Relaxed surfaces of SiY5Te4 (C2/m)

Miller indices refer to the conventional cell with roughly a = 14.3 Å, b = 4.3 Å, c = 10.5 Å, beta = 119.5°. A slab's termination, or an adsorbate's site, needn't be the most stable one. Unless it was free, the lattice is the bulk crystal's, which may come from another functional.

A (31-2) slab (3 Si, 12 Te and 15 Y atoms), relaxed in RPBE:
30
Lattice="9.7696 0 0 -0.0591 9.7916 0 0 0 21.9188" pbc="T T F"
Te 5.803 1.959 7.664
Te 1.952 3.982 7.667
Te 7.844 5.829 7.652
Te 3.928 7.855 7.697
Si 0.027 0.013 7.847
Y 2.691 0.91 8.023
Y 8.869 2.65 8.019
Y 0.865 7.144 8.026
Y 4.904 4.94 8.069
Y 7.015 8.874 8.199
Te 8.807 3.076 10.935
Y 7.766 6.187 10.947
Y 9.544 9.754 10.862
Te 2.926 0.976 10.962
Y 6.019 1.676 10.972
Y 2.008 3.932 10.959
Te 4.978 4.787 10.984
Te 1.09 6.887 10.957
Si 6.863 8.827 10.959
Y 4.182 7.9 11.057
Y 6.711 8.781 13.72
Y 8.881 2.923 13.85
Y 3.151 0.719 13.893
Y 4.916 5.213 13.9
Y 1.325 6.953 13.896
Si 3.989 7.85 14.071
Te 0.088 0.008 14.222
Te 5.941 2.035 14.267
Te 2.063 3.882 14.252
Te 7.982 5.904 14.255

A (31-2) slab with N added as an adsorbate (1 N, 3 Si, 12 Te and 15 Y atoms), relaxed in RPBE with the first 19 atoms held:
31
Lattice="9.7696 0 0 -0.0591 9.7916 0 0 0 21.9188" pbc="T T F"
Te 5.803 1.959 6.414
Te 1.952 3.982 6.417
Te 7.844 5.829 6.402
Te 3.928 7.855 6.447
Si 0.027 0.013 6.597
Y 2.691 0.91 6.773
Y 8.869 2.65 6.769
Y 4.904 4.94 6.819
Y 0.865 7.144 6.776
Y 7.015 8.874 6.949
Y 9.544 9.754 9.612
Te 2.926 0.976 9.712
Y 6.019 1.676 9.722
Te 8.807 3.076 9.685
Y 2.008 3.932 9.709
Te 4.978 4.787 9.734
Y 7.766 6.187 9.697
Te 1.09 6.887 9.707
Si 6.863 8.827 9.709
Y 4.193 7.876 9.785
Y 6.804 8.775 12.456
Y 8.876 2.985 12.596
Y 5.029 5.079 12.647
Y 3.123 0.551 12.792
Y 1.446 7.021 12.795
Te 9.734 0.102 12.879
Si 4.195 7.714 12.853
Te 5.946 1.994 13.018
Te 2.098 3.863 12.967
Te 8.046 5.932 12.995
N 2.77 8.438 13.697
